Relaxed point defects in Ta4NbC4 (I4/m)

Each is one defect in a periodic cell, named by the atoms that it adds and removes. Nearby atoms may have rearranged, and its site needn't be the most stable one. Unless it was free, the lattice is the bulk crystal's, which may come from another functional.

Ca in place of one Ta atom (C32CaNb8Ta31), relaxed in PBEsol:
72
Lattice="-6.9548 6.9548 0 6.9548 0 8.8987 13.9095 13.9095 17.7974" pbc="T T T"
C -1.379 4.157 2.223
Ta -4.812 7.698 2.234
C -2.095 6.272 4.448
Ta 1.329 2.72 4.491
C 0.682 4.858 4.46
Ta -2.726 8.295 4.458
C 4.161 1.38 6.679
Nb 3.481 3.473 6.671
Ta 0.752 4.817 6.676
C 2.794 5.567 6.672
Ta 2.143 7.698 6.665
Ta -0.749 9.091 6.694
C -1.379 11.112 6.676
C 6.228 2.077 8.899
Ta 5.647 4.223 8.899
Ta 2.749 5.548 8.899
C 4.864 6.249 8.899
Nb 0.013 6.96 8.899
C 2.128 7.542 8.899
Ta 4.24 8.244 8.899
Ca 1.497 9.736 8.899
C 0.661 11.902 8.899
Ta 7.709 4.807 11.142
Ta 4.815 6.196 11.126
C 4.159 8.336 11.124
Ta 6.191 9.095 11.12
C 5.572 11.12 11.123
C 2.794 12.53 11.123
Ta 2.135 14.667 11.123
C 8.341 2.791 11.215
Nb 3.483 10.438 11.188
Nb 6.951 6.954 13.343
C 9.046 7.639 13.34
C 6.269 9.048 13.346
Ta 8.284 9.675 13.306
Ta 5.613 11.181 13.349
C 7.637 11.813 13.338
C 4.86 13.227 13.349
Ta 4.229 15.25 13.339
Ta 9.681 5.622 13.355
Nb 6.951 13.909 13.353
C 8.341 9.746 15.481
Nb 10.438 10.438 15.508
Ta 11.77 6.196 15.57
C 11.114 8.336 15.573
Ta 7.709 11.762 15.554
C 9.748 12.53 15.573
Ta 9.09 14.667 15.573
Ta 6.191 16.05 15.577
C 5.572 18.075 15.573
Nb 13.889 6.998 17.797
C 13.209 9.074 17.797
Ta 12.556 11.195 17.797
Ta 9.647 12.62 17.797
C 11.803 13.234 17.797
C 9.03 14.614 17.797
Ta 11.157 15.243 17.797
Ta 8.286 16.646 17.797
C 7.634 18.768 17.797
C 15.286 9.75 20.007
Ta 14.662 11.772 20.02
Ta 11.766 13.162 20.02
C 11.116 15.289 20.017
Ta 13.16 16.046 20.003
Nb 10.436 17.382 20.025
C 9.749 19.477 20.024
Ta 16.636 12.577 22.24
C 13.224 16.003 22.249
Ta 12.568 18.135 22.246
C 16.001 14.593 22.254
Ta 18.721 13.162 24.474
C 15.286 16.705 24.487

Ca in place of one Nb atom (C32CaNb7Ta32), relaxed in PBEsol:
72
Lattice="-6.9548 6.9548 0 6.9548 0 8.8987 13.9095 13.9095 17.7974" pbc="T T T"
Ca 0 0 0
C -1.39 4.185 2.235
Ta -4.761 7.732 2.206
Ta 1.34 2.725 4.436
C 0.686 4.854 4.466
C -2.1 6.269 4.466
Nb 0 6.955 4.513
Ta -2.725 8.294 4.462
C 4.157 1.377 6.676
Nb 3.477 3.477 6.679
Ta 0.778 4.761 6.693
C 2.798 5.577 6.676
Ta 2.193 7.732 6.693
Ta -0.778 9.148 6.693
C -1.39 11.139 6.664
C 6.236 2.179 8.899
Ta 5.593 4.275 8.899
Ta 2.755 5.615 8.899
C 4.865 6.301 8.899
Nb 6.955 6.955 8.899
C 2.179 7.673 8.899
Ta 4.275 8.316 8.899
Ta 1.34 9.71 8.899
C 0.654 11.82 8.899
C 8.332 2.798 11.122
Ta 7.695 4.822 11.139
Ta 4.822 6.214 11.139
C 4.185 8.345 11.133
Ta 6.214 9.087 11.139
Nb 3.477 10.432 11.118
C 5.577 11.112 11.122
C 2.77 12.519 11.133
Ta 2.132 14.65 11.139
Ta 5.615 11.185 13.335
C 7.641 11.809 13.331
C 4.854 13.223 13.331
Ta 4.23 15.249 13.335
Ta 9.68 5.615 13.361
C 9.055 7.641 13.365
C 6.269 9.055 13.365
Ta 8.294 9.68 13.361
Ta 11.777 6.214 15.557
C 11.139 8.345 15.563
C 8.332 9.752 15.575
Nb 10.432 10.432 15.578
Ta 7.695 11.777 15.557
C 9.725 12.519 15.563
Ta 9.087 14.65 15.557
Ta 6.214 16.042 15.557
C 5.577 18.067 15.575
C 13.255 9.045 17.797
Ta 12.569 11.154 17.797
Ta 9.635 12.548 17.797
C 11.73 13.191 17.797
C 9.045 14.564 17.797
Ta 11.154 15.25 17.797
Ta 8.316 16.59 17.797
C 7.673 18.685 17.797
C 15.3 9.725 20.032
Ta 14.687 11.716 20.003
Ta 11.716 13.132 20.003
C 11.112 15.287 20.02
Ta 13.132 16.103 20.003
Nb 10.432 17.387 20.017
C 9.752 19.487 20.02
Ta 16.634 12.57 22.234
Nb 13.91 13.91 22.183
C 16.01 14.596 22.23
C 13.223 16.01 22.23
Ta 12.57 18.14 22.26
Ta 18.671 13.132 24.491
C 15.3 16.68 24.462

Ca in place of one C atom (C31CaNb8Ta32), relaxed in PBEsol:
72
Lattice="-6.9548 6.9548 0 6.9548 0 8.8987 13.9095 13.9095 17.7974" pbc="T T T"
Nb -0.008 0.008 0
C -1.33 4.188 2.148
Ta -4.786 7.715 2.242
C -2.069 6.269 4.439
Ta 1.351 2.713 4.462
C 0.716 4.862 4.502
Ta -2.69 8.281 4.451
C 4.177 1.354 6.65
Nb 3.45 3.457 6.592
Ta 0.747 4.826 6.667
C 2.8 5.593 6.661
Ta 2.169 7.715 6.657
Ta -0.723 9.142 6.709
C -1.33 11.143 6.751
C 6.277 2.167 8.899
Ta 4.723 3.901 8.899
Ca 6.8 4.68 8.899
Ta 2.667 5.668 8.899
C 4.897 6.207 8.899
C 2.109 7.653 8.899
Ta 4.253 8.307 8.899
Ta 1.523 9.585 8.899
C 8.37 2.803 11.137
Ta 4.87 6.202 11.091
C 4.192 8.336 11.13
Ta 6.221 9.101 11.144
Nb 3.504 10.435 11.111
C 5.594 11.121 11.133
C 2.828 12.532 11.138
Ta 2.135 14.645 11.125
Ta 7.801 4.841 11.335
Ta 8.306 9.668 13.336
C 7.67 11.817 13.296
Ta 4.265 15.236 13.346
Ta 9.728 5.65 13.377
Nb 6.971 6.965 13.356
C 9.077 7.652 13.356
C 6.287 9.051 13.365
Ta 5.624 11.184 13.351
C 4.886 13.224 13.358
Ta 7.801 11.796 15.361
Ta 11.825 6.202 15.605
C 11.147 8.336 15.566
C 8.37 9.758 15.559
Nb 10.459 10.435 15.585
C 9.783 12.532 15.558
Ta 9.09 14.645 15.571
Ta 6.221 16.056 15.552
C 5.594 18.076 15.563
C 13.254 9.114 17.797
Ta 12.588 11.163 17.797
Ta 9.756 12.546 17.797
C 11.83 13.191 17.797
Nb 6.984 14.152 17.797
C 9.064 14.595 17.797
Ta 11.149 15.174 17.797
Ta 8.372 16.693 17.797
C 7.638 18.792 17.797
C 15.293 9.748 20.021
Ta 14.657 11.781 20.029
Ta 11.791 13.159 20.026
C 11.132 15.263 20.046
Ta 13.186 16.097 19.988
C 9.754 19.503 20.036
Nb 10.405 17.367 20.104
Ta 16.683 12.604 22.217
Nb 13.926 13.92 22.239
C 16.032 14.606 22.239
C 13.242 16.006 22.23
Ta 12.578 18.139 22.244
Ta 18.746 13.159 24.468
C 15.293 16.703 24.473
